Relaxed structures: W(110) on Y2Si2O7(110) (thortveitite structure)

The metal film is strained to fit the substrate, and the learned potential PET-MAD placed it. DFT then relaxed the substrate's upper half and the film's two nearest planes, with the rest of the film rigid.

The interface (42 O, 12 Si, 44 W and 12 Y atoms), relaxed in r2SCAN+rVV10:
110
Lattice="-5.4163 5.6046 0 -8.7345 -5.6046 0 0 0 29.4111" pbc="T T F"
O -8.467 -4.874 5.5
O -9.166 0.73 5.5
O -4.449 0.73 5.5
O -11.657 -2.577 5.725
O -6.94 -2.577 5.725
O -7.64 3.027 5.725
Y -10.685 -0.68 6.073
Y -5.968 -0.68 6.073
Y -1.251 -0.68 6.073
Si -7.618 -3.858 6.428
Si -8.317 1.747 6.428
Si -3.6 1.747 6.428
O -11.913 0.748 7.148
O -7.196 0.748 7.148
O -2.479 0.748 7.148
O -8.536 -3.304 7.691
O -9.236 2.3 7.691
O -4.519 2.3 7.691
O -10.031 -1.093 8.093
O -5.314 -1.093 8.093
O -6.013 4.511 8.093
Si -9.162 -2.289 8.805
Si -4.444 -2.289 8.805
Si -5.144 3.315 8.805
Y -11.519 0.303 9.303
Y -6.802 0.303 9.303
Y -2.085 0.303 9.303
O -10.11 -3.239 9.723
O -5.394 -3.239 9.723
O -7.989 -1.587 9.692
O -3.272 -1.587 9.692
O -6.093 2.366 9.723
O -3.971 4.018 9.692
O -8.235 1.013 10.747
O -5.625 -0.588 10.978
O -3.53 1.077 11.044
O -6.314 4.925 10.971
O -7.636 -4.518 11.141
O -10.428 -0.483 11.105
Y -11.532 -2.462 11.408
Y -6.803 -2.457 11.371
Y -7.536 3.042 11.351
Si -9.117 0.163 11.81
Si -13.931 -0.028 11.946
Si -4.436 0.011 11.896
O -3.445 -1.132 12.489
O -8.269 -1.017 12.535
O -12.909 -1.082 12.66
O -9.516 1.425 12.8
O -0.775 0.567 13.177
O -5.161 0.705 13.192
O -5.982 -2.48 13.439
O -6.587 2.865 13.445
O -10.662 -2.65 13.498
Si -10.227 2.189 14.069
Si -9.859 -3.83 14.27
Si -6.074 1.545 14.257
Y -2.305 -1.067 14.399
Y -7.561 -1.421 14.646
Y -11.723 -0.923 14.641
O -8.454 -3.459 14.943
O -7.362 0.757 14.868
O -10.901 1.041 14.975
O -9.165 3.032 14.95
O -2.129 1.028 15.335
O -5.084 1.78 15.539
W -8.378 -3.711 17.141
W -3.576 -2.204 17.083
W -7.763 0.75 17.116
W -10.858 1.275 17.146
W -1.606 -0.236 17.209
W -4.752 0.293 17.203
W -2.694 2.402 17.183
W -5.812 2.95 17.172
W -9.636 -1.216 17.271
W -12.743 -0.719 17.337
W -6.519 -1.724 17.368
W -3.161 0.051 19.347
W -6.214 0.602 19.35
W -7.398 3.117 19.338
W -6.93 -4.023 19.402
W -9.991 -3.511 19.355
W -5.016 -1.991 19.402
W -8.107 -1.462 19.408
W -11.163 -0.958 19.412
W -9.275 1.09 19.355
W -4.327 2.596 19.371
W -5.517 5.169 19.405
W -8.462 -3.762 21.601
W -3.507 -2.233 21.601
W -6.572 -1.724 21.601
W -9.637 -1.214 21.601
W -12.703 -0.704 21.601
W -1.617 -0.195 21.601
W -4.682 0.314 21.601
W -7.747 0.824 21.601
W -10.813 1.334 21.601
W -2.793 2.353 21.601
W -5.858 2.862 21.601
W -6.929 -4.016 23.837
W -9.994 -3.507 23.837
W -5.039 -1.978 23.837
W -8.105 -1.469 23.837
W -11.17 -0.959 23.837
W -3.15 0.06 23.837
W -6.215 0.569 23.837
W -9.28 1.079 23.837
W -4.325 2.607 23.837
W -7.39 3.117 23.837
W -5.501 5.155 23.837

The substrate's slab alone (42 O, 12 Si and 12 Y atoms), relaxed in r2SCAN+rVV10:
66
Lattice="-5.4163 5.6046 0 -8.7345 -5.6046 0 0 0 29.4111" pbc="T T F"
O -8.467 -4.874 5.5
O -9.166 0.73 5.5
O -4.449 0.73 5.5
O -11.657 -2.577 5.726
O -6.94 -2.577 5.726
O -7.64 3.027 5.726
Y -10.685 -0.68 6.073
Y -5.968 -0.68 6.073
Y -1.251 -0.68 6.073
Si -7.618 -3.858 6.428
Si -8.317 1.747 6.428
Si -3.6 1.747 6.428
O -11.913 0.748 7.148
O -7.196 0.748 7.148
O -2.479 0.748 7.148
O -8.536 -3.304 7.691
O -9.236 2.3 7.691
O -4.519 2.3 7.691
O -10.031 -1.093 8.093
O -5.314 -1.093 8.093
O -6.013 4.511 8.093
Si -9.162 -2.289 8.805
Si -4.444 -2.289 8.805
Si -5.144 3.315 8.805
Y -11.519 0.303 9.303
Y -6.802 0.303 9.303
Y -2.085 0.303 9.303
O -10.11 -3.239 9.723
O -5.394 -3.239 9.723
O -7.989 -1.587 9.692
O -3.272 -1.587 9.692
O -6.093 2.366 9.723
O -3.971 4.018 9.692
O -7.539 -4.576 10.86
O -8.239 1.028 10.86
O -3.522 1.028 10.86
O -10.401 -0.562 11.071
O -5.684 -0.562 11.071
O -0.967 -0.562 11.071
Y -11.548 -2.506 11.366
Y -6.831 -2.506 11.366
Y -7.531 3.099 11.366
Si -13.88 0.13 11.861
Si -9.163 0.13 11.861
Si -4.446 0.13 11.861
O -13.004 -1.055 12.581
O -8.287 -1.055 12.581
O -3.57 -1.055 12.581
O -9.002 -4.381 12.953
O -9.701 1.223 12.953
O -4.984 1.224 12.953
O -11.091 -2.905 13.512
O -6.374 -2.905 13.512
O -7.074 2.7 13.512
Si -9.942 -3.876 14.223
Si -10.641 1.729 14.223
Si -5.924 1.728 14.223
Y -12.301 -1.456 14.583
Y -7.584 -1.456 14.583
Y -2.867 -1.456 14.583
O -11.289 0.424 14.91
O -6.572 0.424 14.91
O -1.855 0.424 14.91
O -9.115 -2.854 15.164
O -9.815 2.751 15.165
O -5.098 2.751 15.165

The strained film alone (44 W atoms), relaxed in r2SCAN+rVV10:
44
Lattice="-5.4163 5.6046 0 -8.7345 -5.6046 0 0 0 29.4111" pbc="T T F"
W -5.868 -3.541 17.562
W -8.934 -3.032 17.562
W -3.979 -1.503 17.562
W -7.044 -0.994 17.562
W -10.109 -0.484 17.562
W -13.175 0.025 17.562
W -2.089 0.535 17.562
W -5.154 1.044 17.562
W -8.219 1.554 17.562
W -3.264 3.082 17.562
W -6.33 3.592 17.562
W -7.399 -3.287 19.696
W -10.464 -2.777 19.696
W -5.509 -1.249 19.696
W -8.574 -0.739 19.696
W -11.64 -0.23 19.696
W -0.554 0.28 19.696
W -3.619 0.789 19.696
W -6.684 1.299 19.696
W -9.75 1.808 19.696
W -4.795 3.337 19.696
W -7.86 3.846 19.696
W -5.866 -3.542 21.928
W -8.931 -3.032 21.928
W -3.976 -1.504 21.928
W -7.042 -0.994 21.928
W -10.107 -0.485 21.928
W -13.172 0.025 21.928
W -2.087 0.534 21.928
W -5.152 1.044 21.928
W -8.217 1.553 21.928
W -3.262 3.082 21.928
W -6.327 3.591 21.928
W -7.399 -3.287 24.163
W -10.464 -2.777 24.163
W -5.509 -1.249 24.163
W -8.574 -0.739 24.163
W -11.639 -0.23 24.163
W -0.554 0.28 24.163
W -3.619 0.789 24.163
W -6.684 1.299 24.163
W -9.75 1.808 24.163
W -4.795 3.337 24.163
W -7.86 3.846 24.163
